Relaxed structures: Fm-3m YB12(111) on R-3c Al2O3(01-12)

2 cells of YB12(111) on 2 of Al2O3(01-12), with [10-1] along [01-1-1]; the film is strained by +3.6% and −3.4% in the plane and +0.2% along its normal. The learned potential PET-MAD placed the film on the substrate, for up to three pairs of terminations. DFT then relaxed up to 6 Å on each side of the interface, with the rest of the substrate held and the rest of the film rigid, and the same atoms of each slab alone.

The interface (40 Al, 72 B, 60 O and 6 Y atoms), relaxed in r2SCAN+rVV10:
178
Lattice="0 5.1145 0 -9.4981 0 0 0 0 43.2" pbc="T T F"
O -6.357 1.017 7.127
O -1.608 1.017 7.127
O -5.515 3.575 7.128
O -0.766 3.575 7.128
Al -4.884 0.123 7.535
Al -0.135 0.123 7.535
Al -6.988 2.68 7.535
Al -2.239 2.68 7.535
O -8.568 1.597 8.041
O -3.819 1.597 8.041
O -8.053 4.154 8.041
O -3.304 4.154 8.041
Al -7.141 0.474 8.816
Al -2.392 0.474 8.816
Al -9.48 3.032 8.817
Al -4.731 3.032 8.817
O -6.388 2.291 9.266
O -1.639 2.291 9.266
O -5.484 4.849 9.267
O -0.735 4.849 9.267
O -7.86 0.562 10.542
O -3.111 0.562 10.542
O -8.762 3.118 10.543
O -4.013 3.118 10.543
Al -7.122 2.348 10.928
Al -2.373 2.348 10.928
Al -4.75 4.905 10.929
Al -0.001 4.905 10.929
O -5.669 1.233 11.636
O -0.92 1.233 11.636
O -6.203 3.791 11.636
O -1.454 3.791 11.636
Al -7.124 0.119 12.344
Al -2.375 0.119 12.344
Al -4.749 2.676 12.344
Al 0 2.676 12.344
O -7.851 1.909 12.7
O -3.102 1.909 12.7
O -8.771 4.466 12.7
O -4.022 4.466 12.7
O -6.396 0.206 14.045
O -1.647 0.206 14.045
O -5.476 2.763 14.045
O -0.727 2.763 14.045
Al -7.124 1.996 14.4
Al -2.375 1.996 14.4
Al -4.749 4.553 14.4
Al 0 4.553 14.4
O -8.578 0.881 15.108
O -3.829 0.881 15.108
O -8.044 3.438 15.108
O -3.295 3.438 15.108
Al -4.749 2.323 15.816
Al 0 2.323 15.816
Al -7.124 4.881 15.816
Al -2.375 4.881 15.816
O -6.396 1.556 16.171
O -1.647 1.556 16.171
O -5.476 4.114 16.171
O -0.727 4.114 16.171
O -8.771 2.411 17.517
O -4.022 2.411 17.517
O -7.851 4.968 17.517
O -3.102 4.968 17.517
Al -7.124 1.643 17.872
Al -2.375 1.643 17.872
Al -4.749 4.201 17.872
Al 0 4.201 17.872
O -5.671 0.523 18.576
O -0.916 0.535 18.59
O -6.205 3.082 18.572
O -1.455 3.089 18.588
Al -4.75 1.961 19.276
Al -0.003 1.986 19.311
Al -7.126 4.518 19.289
Al -2.374 4.53 19.299
O -3.099 1.207 19.642
O -4.018 3.75 19.646
O -7.859 1.202 19.656
O -8.776 3.769 19.658
O -5.474 2.03 20.963
O -0.723 2.103 21.031
O -6.406 4.575 20.979
O -1.65 4.643 21.003
Al -7.122 1.276 21.34
Al -2.349 1.286 21.33
Al -4.778 3.798 21.329
Al -0.021 3.89 21.365
O -3.821 0.127 22.028
O -8.561 0.17 22.111
O -8.059 2.743 22.094
O -3.317 2.682 22.087
Al -4.71 1.558 22.783
Al -7.113 4.159 22.835
Al -9.415 1.682 22.86
Al -2.531 4.158 22.869
O -6.338 0.784 23.011
O -1.622 0.973 23.11
O -5.508 3.289 23.11
O -0.819 3.535 23.199
B -6.771 0.725 24.488
B -1.903 0.919 24.549
B -5.071 3.064 24.65
B -0.429 4.068 24.598
B -3.508 0.421 24.773
B -8.264 1.561 24.784
B -0.18 0.686 24.976
B -4.915 1.352 24.971
B -3.496 3.845 24.965
B -8.417 3.278 25.118
B -6.907 4.164 25.105
B -2.003 3.246 25.494
B -5.893 0.459 26.13
B -1.206 1.619 26.139
B -0.579 3.259 26.185
B -5.704 3.868 26.241
B -8.882 2.074 26.326
B -4.191 4.887 26.261
Y -3.709 2.265 27.118
Y -8.324 4.816 27.171
B -1.59 0.68 27.609
B -6.29 1.315 27.636
B -1.46 4.053 27.601
B -7.846 2.184 27.725
B -6.235 3.058 27.671
B -3.14 4.843 27.687
B -6.83 0.544 29.136
B -3.682 0.575 29.147
B -0.472 0.577 29.125
B -8.432 1.378 29.142
B -5.225 1.381 29.126
B -2.076 1.415 29.14
B -8.431 3.132 29.147
B -5.221 3.135 29.125
B -2.081 3.101 29.136
B -3.683 3.935 29.142
B -0.476 3.939 29.126
B -6.825 3.972 29.14
B -2.62 0.574 30.603
B -7.369 1.385 30.601
B -5.775 2.26 30.589
B -7.369 3.131 30.603
B -2.62 3.942 30.601
B -1.026 4.817 30.589
Y -0.496 2.257 31.301
Y -5.245 4.814 31.301
B -7.893 0.572 31.984
B -3.147 1.386 31.987
B -4.734 2.261 32
B -3.144 3.129 31.984
B -7.896 3.943 31.987
B -9.483 4.819 32
B -3.704 0.538 33.439
B -6.847 0.575 33.435
B -8.453 1.412 33.441
B -2.104 1.376 33.441
B -8.453 3.095 33.439
B -2.098 3.132 33.435
B -6.853 3.933 33.441
B -3.704 3.969 33.441
B -0.567 0.571 33.458
B -5.312 1.38 33.45
B -5.316 3.128 33.458
B -0.563 3.937 33.45
B -8.995 0.556 34.906
B -4.242 1.403 34.899
B -2.714 2.264 34.894
B -4.245 3.113 34.906
B -8.991 3.96 34.899
B -7.463 4.821 34.894
Y -6.9 2.258 35.594
Y -2.151 4.815 35.594
B -4.884 0.491 36.111
B -0.144 1.465 36.118
B -1.53 2.263 36.106
B -0.135 3.048 36.111
B -4.893 4.022 36.118
B -6.279 4.82 36.106

The strained slab of Fm-3m YB12(111) alone (72 B and 6 Y atoms), relaxed in r2SCAN+rVV10:
78
Lattice="0 5.1145 0 -9.4981 0 0 0 0 25.6" pbc="T T F"
B -8.271 1.685 7.024
B -3.522 4.242 7.024
B -6.696 1.015 7.065
B -1.947 3.573 7.065
B -3.476 0.923 7.257
B -0.232 0.902 7.338
B -5.068 1.504 7.253
B -8.225 3.481 7.257
B -4.981 3.459 7.338
B -0.319 4.061 7.252
B -2.001 1.792 7.427
B -6.751 4.35 7.427
B -5.947 0.517 8.633
B -9.007 2.302 8.626
B -1.198 3.074 8.633
B -4.258 4.859 8.626
B -1.02 1.356 8.773
B -5.769 3.914 8.773
Y -3.72 2.297 9.449
Y -8.469 4.854 9.449
B -1.605 0.539 10.128
B -6.434 1.354 10.087
B -7.97 2.292 10.108
B -6.354 3.096 10.128
B -1.685 3.911 10.087
B -3.221 4.849 10.108
B -6.948 0.544 11.565
B -3.799 0.575 11.575
B -0.589 0.578 11.553
B -8.549 1.378 11.57
B -5.342 1.382 11.554
B -2.193 1.415 11.568
B -8.548 3.133 11.575
B -5.338 3.135 11.553
B -2.199 3.101 11.565
B -3.8 3.935 11.57
B -0.593 3.939 11.554
B -6.942 3.973 11.568
B -2.737 0.574 13.031
B -7.487 1.385 13.029
B -5.893 2.26 13.017
B -7.487 3.131 13.031
B -2.738 3.943 13.029
B -1.144 4.817 13.017
Y -0.613 2.257 13.729
Y -5.362 4.815 13.729
B -8.011 0.572 14.412
B -3.264 1.386 14.415
B -4.851 2.262 14.428
B -3.262 3.13 14.412
B -8.013 3.943 14.415
B -0.102 4.819 14.428
B -3.821 0.538 15.868
B -6.965 0.575 15.863
B -0.685 0.571 15.886
B -8.57 1.413 15.87
B -5.429 1.38 15.878
B -2.222 1.376 15.869
B -8.57 3.096 15.868
B -5.434 3.129 15.886
B -2.216 3.132 15.863
B -6.971 3.933 15.869
B -0.68 3.938 15.878
B -3.821 3.97 15.87
B -9.112 0.556 17.334
B -4.359 1.403 17.327
B -2.831 2.264 17.322
B -4.363 3.113 17.334
B -9.108 3.96 17.327
B -7.58 4.821 17.322
Y -7.017 2.258 18.022
Y -2.268 4.815 18.022
B -5.002 0.491 18.539
B -0.262 1.465 18.547
B -1.648 2.263 18.535
B -0.253 3.049 18.539
B -5.011 4.023 18.547
B -6.397 4.821 18.535

The interface (40 Al, 72 B, 60 O and 6 Y atoms), relaxed in r2SCAN+rVV10:
178
Lattice="0 5.1145 0 -9.4981 0 0 0 0 43.2" pbc="T T F"
O -6.357 1.017 7.031
O -1.608 1.017 7.031
O -5.515 3.575 7.033
O -0.766 3.575 7.033
Al -4.884 0.123 7.44
Al -0.135 0.123 7.44
Al -6.988 2.68 7.44
Al -2.239 2.68 7.44
O -8.568 1.597 7.946
O -3.819 1.597 7.946
O -8.053 4.154 7.946
O -3.304 4.154 7.946
Al -7.141 0.474 8.721
Al -2.392 0.474 8.721
Al -9.48 3.032 8.722
Al -4.731 3.032 8.722
O -6.388 2.291 9.17
O -1.639 2.291 9.17
O -5.484 4.849 9.171
O -0.735 4.849 9.171
O -7.86 0.562 10.447
O -3.111 0.562 10.447
O -8.762 3.118 10.448
O -4.013 3.118 10.448
Al -7.122 2.348 10.833
Al -2.373 2.348 10.833
Al -4.75 4.905 10.834
Al -0.001 4.905 10.834
O -5.669 1.233 11.541
O -0.92 1.233 11.541
O -6.203 3.791 11.541
O -1.454 3.791 11.541
Al -7.124 0.119 12.249
Al -2.375 0.119 12.249
Al -4.749 2.676 12.249
Al 0 2.676 12.249
O -7.851 1.909 12.604
O -3.102 1.909 12.604
O -8.771 4.466 12.604
O -4.022 4.466 12.604
O -6.396 0.206 13.95
O -1.647 0.206 13.95
O -5.476 2.763 13.95
O -0.727 2.763 13.95
Al -7.124 1.996 14.305
Al -2.375 1.996 14.305
Al -4.749 4.553 14.305
Al 0 4.553 14.305
O -8.578 0.881 15.013
O -3.829 0.881 15.013
O -8.044 3.438 15.013
O -3.295 3.438 15.013
Al -4.749 2.323 15.721
Al 0 2.323 15.721
Al -7.124 4.881 15.721
Al -2.375 4.881 15.721
O -6.396 1.556 16.076
O -1.647 1.556 16.076
O -5.476 4.114 16.076
O -0.727 4.114 16.076
O -8.771 2.411 17.421
O -4.022 2.411 17.421
O -7.851 4.968 17.421
O -3.102 4.968 17.421
Al -7.124 1.643 17.777
Al -2.375 1.643 17.777
Al -4.749 4.201 17.777
Al 0 4.201 17.777
O -5.667 0.53 18.482
O -0.916 0.527 18.49
O -6.205 3.087 18.479
O -1.457 3.088 18.482
Al -4.74 1.971 19.195
Al -0.011 1.972 19.194
Al -7.115 4.529 19.187
Al -2.379 4.529 19.21
O -7.866 1.205 19.548
O -8.755 3.757 19.546
O -3.094 1.198 19.572
O -4.031 3.764 19.565
O -5.518 2.038 20.864
O -0.704 2.083 20.915
O -6.411 4.623 20.898
O -1.643 4.586 20.903
Al -7.163 1.28 21.241
Al -0.002 3.838 21.215
Al -2.315 1.287 21.297
Al -4.776 3.874 21.273
O -8.564 0.148 21.951
O -3.824 0.192 21.987
O -8.103 2.711 22.033
O -3.322 2.721 21.953
Al -4.755 1.682 22.557
Al -7.145 4.173 22.713
Al -2.42 4.217 22.741
Al -9.473 1.597 22.799
O -1.555 0.74 23.001
O -5.572 3.303 22.997
O -6.225 0.771 23.078
O -0.943 3.202 23.285
B -6.622 0.688 24.577
B -1.668 3.172 24.697
B -8.009 4.816 24.721
B -3.187 4.005 24.768
B -8.212 1.326 24.86
B -3.225 2.443 24.996
Y -5.949 3.186 25.337
Y -1.307 0.593 25.375
B -5.491 0.628 25.962
B -3.928 1.44 26.055
B -8.665 2.284 26.109
B -0.694 3.175 26.084
B -8.671 4.041 26.057
B -3.91 4.816 26.055
B -6.053 1.474 27.479
B -2.846 1.452 27.487
B -7.597 2.275 27.526
B -4.468 2.314 27.539
B -1.291 2.258 27.493
B -7.584 4.022 27.454
B -4.458 3.985 27.532
B -6.043 4.841 27.464
B -2.86 4.826 27.516
B -9.207 4.862 27.542
B -9.209 1.428 27.559
B -1.312 4.01 27.557
B -3.431 0.614 28.968
B -5.034 1.469 28.977
B -0.289 2.305 28.983
B -8.177 3.175 28.958
B -0.264 4.04 28.997
B -5.025 4.847 28.968
Y -7.679 0.611 29.668
Y -2.93 3.168 29.668
B -2.401 0.612 30.378
B -0.806 1.485 30.369
B -5.559 2.296 30.369
B -7.15 3.17 30.378
B -5.555 4.043 30.369
B -0.81 4.853 30.369
B -9.238 1.488 31.823
B -6.098 1.454 31.834
B -2.95 1.486 31.845
B -7.7 2.288 31.84
B -4.493 2.292 31.823
B -1.344 2.326 31.837
B -7.699 4.043 31.845
B -4.489 4.045 31.823
B -1.349 4.011 31.834
B -9.242 4.849 31.823
B -2.951 4.846 31.84
B -6.093 4.883 31.837
B -0.325 0.613 33.286
B -1.9 1.489 33.292
B -6.654 2.303 33.286
B -5.074 3.17 33.286
B -6.649 4.046 33.292
B -1.905 4.86 33.286
Y -4.585 0.611 33.959
Y -9.335 3.168 33.959
B -8.76 0.617 34.739
B -7.191 1.48 34.654
B -2.437 2.312 34.662
B -4.011 3.174 34.739
B -2.442 4.037 34.654
B -7.186 4.87 34.662
B -3.241 1.51 36.022
B -7.995 2.254 36.02
B -7.99 4.067 36.022
B -3.246 4.811 36.02
B -6.298 1.462 36.214
B -0.017 1.47 36.236
B -4.767 2.287 36.222
B -1.548 2.285 36.232
B -4.766 4.027 36.236
B -1.548 4.019 36.214
B -6.297 4.843 36.232
B -0.018 4.844 36.222

The strained slab of Fm-3m YB12(111) alone (72 B and 6 Y atoms), relaxed in r2SCAN+rVV10:
78
Lattice="0 5.1145 0 -9.4981 0 0 0 0 25.6" pbc="T T F"
B -6.718 0.62 7.12
B -8.105 1.418 7.108
B -3.358 2.382 7.102
B -1.969 3.177 7.12
B -3.356 3.975 7.108
B -8.107 4.939 7.102
Y -1.352 0.621 7.592
Y -6.101 3.178 7.592
B -5.537 0.621 8.333
B -4.001 1.477 8.306
B -8.745 2.324 8.311
B -0.788 3.178 8.333
B -8.749 4.034 8.306
B -3.996 4.882 8.311
B -9.315 1.458 9.756
B -6.148 1.495 9.784
B -2.946 1.487 9.755
B -7.696 2.304 9.763
B -4.566 2.337 9.756
B -1.397 2.297 9.778
B -7.696 4.045 9.755
B -4.566 4.015 9.756
B -1.398 4.052 9.784
B -9.315 4.895 9.756
B -6.147 4.854 9.778
B -2.947 4.861 9.763
B -3.507 0.624 11.227
B -5.097 1.499 11.233
B -0.349 2.303 11.23
B -8.256 3.18 11.227
B -0.347 4.056 11.233
B -5.098 4.86 11.23
Y -7.751 0.621 11.925
Y -3.002 3.179 11.925
B -2.472 0.623 12.635
B -0.878 1.496 12.626
B -5.63 2.307 12.626
B -7.221 3.18 12.635
B -5.627 4.053 12.626
B -0.881 4.864 12.626
B -9.31 1.499 14.079
B -6.17 1.465 14.091
B -3.022 1.497 14.102
B -7.771 2.299 14.097
B -4.564 2.303 14.08
B -1.415 2.337 14.094
B -1.421 4.022 14.091
B -7.771 4.054 14.102
B -4.561 4.056 14.079
B -9.314 4.86 14.08
B -6.164 4.894 14.094
B -3.022 4.857 14.097
B -0.397 0.624 15.543
B -1.972 1.5 15.549
B -6.726 2.314 15.542
B -5.146 3.181 15.543
B -6.721 4.057 15.549
B -1.977 4.871 15.542
Y -4.657 0.622 16.216
Y -9.406 3.179 16.216
B -7.263 1.491 16.911
B -2.509 2.323 16.919
B -2.514 4.048 16.911
B -7.258 4.88 16.919
B -8.831 0.627 16.996
B -4.082 3.185 16.996
B -3.312 1.521 18.279
B -8.066 2.265 18.277
B -8.061 4.078 18.279
B -3.317 4.822 18.277
B -6.369 1.473 18.471
B -0.089 1.481 18.493
B -4.838 2.297 18.479
B -1.62 2.296 18.488
B -4.838 4.038 18.493
B -1.62 4.03 18.471
B -6.369 4.854 18.488
B -0.089 4.855 18.479
